Relaxed structures: Pm-3m LaPd3(100) on Fd-3m ZnCr2O4(100)

2 cells of LaPd3(100) on 1 of ZnCr2O4(100), with [01-1] along [011]; the film is strained by −0.3% and −1.5% in the plane and +1.0% along its normal. The learned potential PET-MAD placed the film on the substrate, for up to three pairs of terminations. DFT then relaxed up to 6 Å on each side of the interface, with the rest of the substrate held and the rest of the film rigid, and the same atoms of each slab alone.

The strained slab of Pm-3m LaPd3(100) alone (6 La and 18 Pd atoms), relaxed in r2SCAN+rVV10:
24
Lattice="5.8641 0 0 -0.0701 5.8637 0 0 0 24" pbc="T T F"
La -0.019 2.743 6.754
La 2.878 5.675 6.754
Pd 2.914 2.742 7.123
Pd -0.053 5.674 7.123
Pd 1.465 1.276 8.97
Pd 4.397 1.275 8.963
Pd 1.43 4.207 8.962
Pd 4.362 4.207 8.97
La -0.02 2.741 11.087
Pd 2.913 2.741 11.08
Pd -0.054 5.673 11.08
La 2.877 5.672 11.088
Pd 1.465 1.275 13.161
Pd 4.395 1.274 13.164
Pd 1.427 4.206 13.164
Pd 4.362 4.207 13.161
Pd 2.912 2.742 15.241
Pd -0.055 5.674 15.241
La -0.02 2.74 15.338
La 2.877 5.672 15.338
Pd 1.463 1.278 17.284
Pd 4.393 1.276 17.287
Pd 1.426 4.207 17.287
Pd 4.36 4.209 17.284

The interface (18 Cr, 6 La, 36 O, 18 Pd and 9 Zn atoms), relaxed in r2SCAN+rVV10:
87
Lattice="5.8641 0 0 -0.0701 5.8637 0 0 0 44.8" pbc="T T F"
O 0.386 0.128 6.76
Cr 1.266 1.533 7.23
O 2.293 2.94 7.156
Zn -0.014 4.917 8.236
Cr 2.898 3.001 8.965
O 4.161 1.53 9.09
O 1.526 1.418 9.168
O 4.214 4.498 9.193
O 1.581 4.51 9.321
Cr 2.959 0.134 9.406
Zn 5.731 1.479 10.247
O 2.897 3.095 11.13
Cr 1.427 4.387 11.287
Cr 4.345 4.372 11.288
O 2.903 5.741 11.285
O 5.818 3.069 11.379
O 5.789 5.723 11.377
Zn 2.915 1.546 12.328
O 1.291 4.415 13.27
O 4.468 4.38 13.27
Cr 0 0 13.37
Cr -0.035 2.932 13.37
O 4.503 1.449 13.469
O 1.326 1.483 13.469
Zn 2.88 4.398 14.412
O 5.845 0.122 15.356
O -0.016 2.809 15.356
Cr 1.448 1.466 15.455
Cr 4.381 1.466 15.455
O 2.913 0.122 15.555
O 2.916 2.809 15.555
Zn -0.052 4.398 16.498
O 1.571 1.449 17.442
O 4.258 1.483 17.442
Cr 2.932 0 17.541
Cr 2.897 2.932 17.541
O 1.536 4.38 17.64
O 4.223 4.415 17.64
Zn -0.018 1.466 18.584
O 2.878 3.054 19.527
O 2.881 5.741 19.527
Cr 1.413 4.398 19.626
Cr 4.346 4.398 19.626
O 5.81 3.054 19.726
O -0.051 5.741 19.726
Zn 2.895 1.47 20.662
O 1.292 4.419 21.613
O 4.464 4.381 21.605
Cr 5.827 2.931 21.712
Cr 5.793 5.854 21.702
O 4.505 1.436 21.781
O 1.313 1.468 21.799
Zn 2.889 4.508 22.774
O 5.819 0.134 23.686
Cr 4.333 1.479 23.733
O 5.828 2.816 23.678
Cr 1.428 1.453 23.79
O 2.894 2.798 23.758
O 2.914 0.159 24
Zn 0.163 4.458 24.84
O 1.39 1.583 25.739
Cr 2.727 3.004 25.666
O 4.317 4.167 25.938
La 2.727 5.776 26.726
La 5.689 2.603 27.225
Pd 5.659 5.53 27.583
Pd 2.762 2.715 28.146
Pd 1.237 1.082 29.529
Pd 4.299 1.092 29.52
Pd 1.207 4.22 29.564
Pd 4.285 4.228 29.607
Pd 2.751 2.647 31.554
La 5.686 2.651 31.625
La 2.719 5.588 31.651
Pd 5.655 5.592 31.708
Pd 1.309 1.192 33.721
Pd 4.238 1.191 33.724
Pd 1.271 4.123 33.724
Pd 4.206 4.124 33.721
Pd 2.756 2.659 35.801
Pd 5.653 5.591 35.801
La 5.688 2.657 35.898
La 2.721 5.589 35.898
Pd 1.307 1.194 37.844
Pd 4.237 1.193 37.847
Pd 1.269 4.125 37.847
Pd 4.204 4.126 37.844

The interface (18 Cr, 6 La, 36 O, 18 Pd and 9 Zn atoms), relaxed in r2SCAN+rVV10:
87
Lattice="5.8641 0 0 -0.0701 5.8637 0 0 0 44.8" pbc="T T F"
O 5.64 0.025 6.73
O 0.963 3.127 6.825
Cr 0.5 1.507 7.134
Zn 0.007 4.417 7.825
O 1.57 1.398 8.888
O 4.154 1.536 8.907
O 4.186 4.396 9.046
Cr 2.992 0.053 9.13
Cr 2.834 2.919 9.058
O 1.605 4.446 9.148
Zn 5.77 1.459 10.062
O 2.878 3.068 11.028
Cr 1.419 4.415 11.118
Cr 4.354 4.374 11.096
O 2.906 5.735 11.063
O 5.822 3.061 11.198
O -0.068 5.73 11.202
Zn 2.916 1.482 12.175
O 1.291 4.415 13.096
O 4.468 4.38 13.096
Cr 0 0 13.195
Cr -0.035 2.932 13.195
O 4.503 1.449 13.294
O 1.326 1.483 13.294
Zn 2.88 4.398 14.238
O 5.845 0.122 15.181
O -0.016 2.809 15.181
Cr 1.448 1.466 15.281
Cr 4.381 1.466 15.281
O 2.913 0.122 15.38
O 2.916 2.809 15.38
Zn -0.052 4.398 16.323
O 1.571 1.449 17.267
O 4.258 1.483 17.267
Cr 2.932 0 17.366
Cr 2.897 2.932 17.366
O 1.536 4.38 17.466
O 4.223 4.415 17.466
Zn -0.018 1.466 18.409
O 2.878 3.054 19.353
O 2.881 5.741 19.353
Cr 1.413 4.398 19.452
Cr 4.346 4.398 19.452
O 5.81 3.054 19.551
O -0.051 5.741 19.551
Zn 2.927 1.464 20.503
O 1.297 4.425 21.435
O 4.472 4.396 21.436
Cr 0.013 0.016 21.536
Cr 5.827 2.954 21.547
O 1.33 1.527 21.634
O 4.51 1.472 21.656
Zn 2.893 4.438 22.627
O 0.03 0.177 23.484
O -0.023 2.799 23.512
O 2.881 0.232 23.573
Cr 4.349 1.449 23.614
Cr 1.492 1.487 23.577
O 2.94 2.838 23.848
Zn 0.028 4.427 24.587
O 4.249 4.883 25.417
Cr 3.082 3.62 25.659
O 1.363 4.008 25.874
Pd 1.238 2.305 27.261
Pd 4.327 2.349 27.404
Pd 1.327 5.537 27.422
Pd 4.374 5.444 27.472
La -0.001 3.934 29.414
La 2.898 1.042 29.472
Pd 5.846 1.002 29.537
Pd 2.925 3.967 29.513
Pd 1.453 2.503 31.6
Pd 4.387 2.499 31.594
Pd 1.42 5.421 31.606
Pd 4.352 5.424 31.599
Pd 0.007 1.034 33.694
La 2.937 1.033 33.679
La -0.03 3.965 33.679
Pd 2.904 3.966 33.694
Pd 1.459 2.502 35.822
Pd 4.391 2.498 35.831
Pd 1.424 5.43 35.831
Pd 4.356 5.434 35.822
Pd 0.014 1.034 37.669
Pd 2.911 3.966 37.669
La 2.945 1.038 38.061
La -0.022 3.97 38.061

The strained slab of Pm-3m LaPd3(100) alone (6 La and 18 Pd atoms), relaxed in r2SCAN+rVV10:
24
Lattice="5.8641 0 0 -0.0701 5.8637 0 0 0 24" pbc="T T F"
Pd 1.472 2.527 6.715
Pd 4.401 2.525 6.711
Pd 1.434 5.457 6.711
Pd 4.369 5.459 6.715
La 2.954 1.057 8.66
La -0.013 3.989 8.66
Pd 0.022 1.059 8.758
Pd 2.919 3.991 8.758
Pd 1.473 2.524 10.836
Pd 4.403 2.523 10.834
Pd 1.436 5.455 10.834
Pd 4.37 5.456 10.836
Pd 0.024 1.058 12.922
La 2.954 1.056 12.908
La -0.013 3.988 12.908
Pd 2.921 3.989 12.922
Pd 1.476 2.525 15.05
Pd 4.407 2.522 15.059
Pd 1.44 5.454 15.059
Pd 4.373 5.457 15.05
Pd 0.03 1.058 16.897
Pd 2.927 3.99 16.897
La 2.961 1.061 17.289
La -0.006 3.993 17.289
